Relaxed structures from a DFT study of one Al atom on free-standing monolayer h-BN with a single B vacancy, at 4% biaxial tension

They can include metastable forms and reference structures, such as a clean host or a free molecule. Learned potentials proposed many of the starting structures, and made any amorphous part.

A slab (AlB35N36), relaxed in r2SCAN+rVV10:
72
Lattice="15.5963 0 0 -7.7981 13.5068 0 0 0 14" pbc="T T F"
Al -0.001 0 6.997
B 5.24 0 7.003
B 7.797 0.002 7
B 10.354 0 6.997
N 2.614 1.51 7
N 5.212 1.504 7.003
N 7.797 1.503 7.001
N 10.382 1.504 6.997
N 12.98 1.51 6.995
N -0.001 1.743 6.995
B 3.908 2.258 7.001
B 6.502 2.256 7.003
B 9.091 2.256 7
B 11.685 2.258 6.997
B -1.326 2.352 6.995
B 1.323 2.352 6.997
N -1.327 3.826 6.995
N 1.324 3.826 6.996
N 3.907 3.763 7.001
N 6.501 3.754 7.004
N 9.093 3.754 7.002
N 11.686 3.763 6.998
B -2.622 4.539 6.997
B -0.001 4.547 6.996
B 2.619 4.539 6.998
B 5.204 4.505 7.003
B 7.797 4.502 7.004
B 10.39 4.505 7.001
N -2.608 6.023 6.999
N -0.001 6.03 6.996
N 2.605 6.023 6.998
N 5.199 6.002 7.003
N 7.797 5.999 7.005
N 10.394 6.002 7.003
B 6.498 6.747 7.004
B 9.095 6.747 7.005
B -1.304 6.767 6.998
B 1.301 6.767 6.997
B 3.899 6.753 7
B 11.694 6.753 7.002
N -3.887 8.238 7.004
N 3.884 8.238 6.999
N 6.492 8.24 7.003
N 9.101 8.24 7.005
N -1.297 8.257 6.999
N 1.294 8.257 6.997
B -5.179 8.968 7.005
B -2.591 8.996 7.002
B -0.001 9.005 6.998
B 2.588 8.996 6.997
B 5.176 8.968 7
B 7.797 8.992 7.004
N -5.15 10.446 7.004
N 5.147 10.446 6.998
N -2.577 10.492 7.003
N -0.001 10.501 6.999
N 2.575 10.492 6.996
N 7.797 10.487 7.002
B -6.426 11.184 7.003
B -3.862 11.233 7.004
B 3.859 11.233 6.996
B 6.423 11.184 6.999
B -1.288 11.252 7.001
B 1.286 11.252 6.997
N -6.29 12.635 7.002
N 6.288 12.635 6.996
N -3.824 12.742 7.003
N 3.821 12.742 6.995
N -1.28 12.753 7.002
N 1.277 12.753 6.998
B -5.101 13.478 7.002
B 5.098 13.478 6.995

A slab (B35N36, net moment 1 μB), relaxed in r2SCAN+rVV10:
71
Lattice="15.5963 0 0 -7.7981 13.5068 0 0 0 14" pbc="T T F"
B 2.65 0.004 0.027
B 12.926 0.011 0.026
N 2.603 1.505 0.027
N 5.197 1.498 0.027
N 7.786 1.497 0.027
N 10.373 1.5 0.026
N 12.964 1.51 0.026
N -0.019 1.791 0.026
B 6.49 2.249 0.027
B 9.08 2.25 0.027
B 1.326 2.296 0.027
B 3.9 2.253 0.027
B 11.668 2.257 0.026
B 14.239 2.302 0.027
N 6.489 3.748 0.027
N 9.082 3.748 0.027
N -1.331 3.803 0.027
N 1.303 3.799 0.027
N 3.895 3.755 0.027
N 11.675 3.757 0.027
B -0.013 4.53 0.027
B 2.602 4.521 0.027
B 5.191 4.499 0.027
B 7.785 4.496 0.027
B 10.379 4.5 0.027
B 12.968 4.524 0.027
N -2.616 6.013 0.027
N -0.012 6.018 0.027
N 2.591 6.012 0.027
N 5.188 5.997 0.027
N 7.786 5.993 0.027
N 10.384 5.997 0.027
B 3.889 6.748 0.027
B 6.487 6.741 0.027
B 9.085 6.741 0.027
B 11.684 6.748 0.027
B -1.312 6.759 0.027
B 1.29 6.759 0.027
N -3.9 8.238 0.027
N 3.879 8.24 0.027
N 6.484 8.236 0.026
N 9.09 8.235 0.026
N -1.307 8.251 0.027
N 1.286 8.252 0.027
B -2.603 8.993 0.027
B -0.01 9 0.027
B 2.582 8.995 0.027
B 5.176 8.975 0.026
B 7.787 8.979 0.026
B 10.401 8.971 0.027
N -5.172 10.455 0.027
N -2.593 10.49 0.027
N -0.01 10.497 0.027
N 2.574 10.492 0.026
N 5.155 10.462 0.026
N 7.788 10.474 0.026
B -3.883 11.233 0.027
B -1.302 11.247 0.027
B 1.281 11.248 0.027
B 3.864 11.237 0.026
B 6.471 11.192 0.026
B 9.112 11.183 0.026
N -6.258 12.597 0.026
N 6.246 12.612 0.025
N -3.858 12.738 0.027
N -1.297 12.748 0.027
N 1.276 12.748 0.027
N 3.839 12.742 0.026
B -2.583 13.502 0.027
B -0.011 13.503 0.027
B 2.561 13.504 0.026
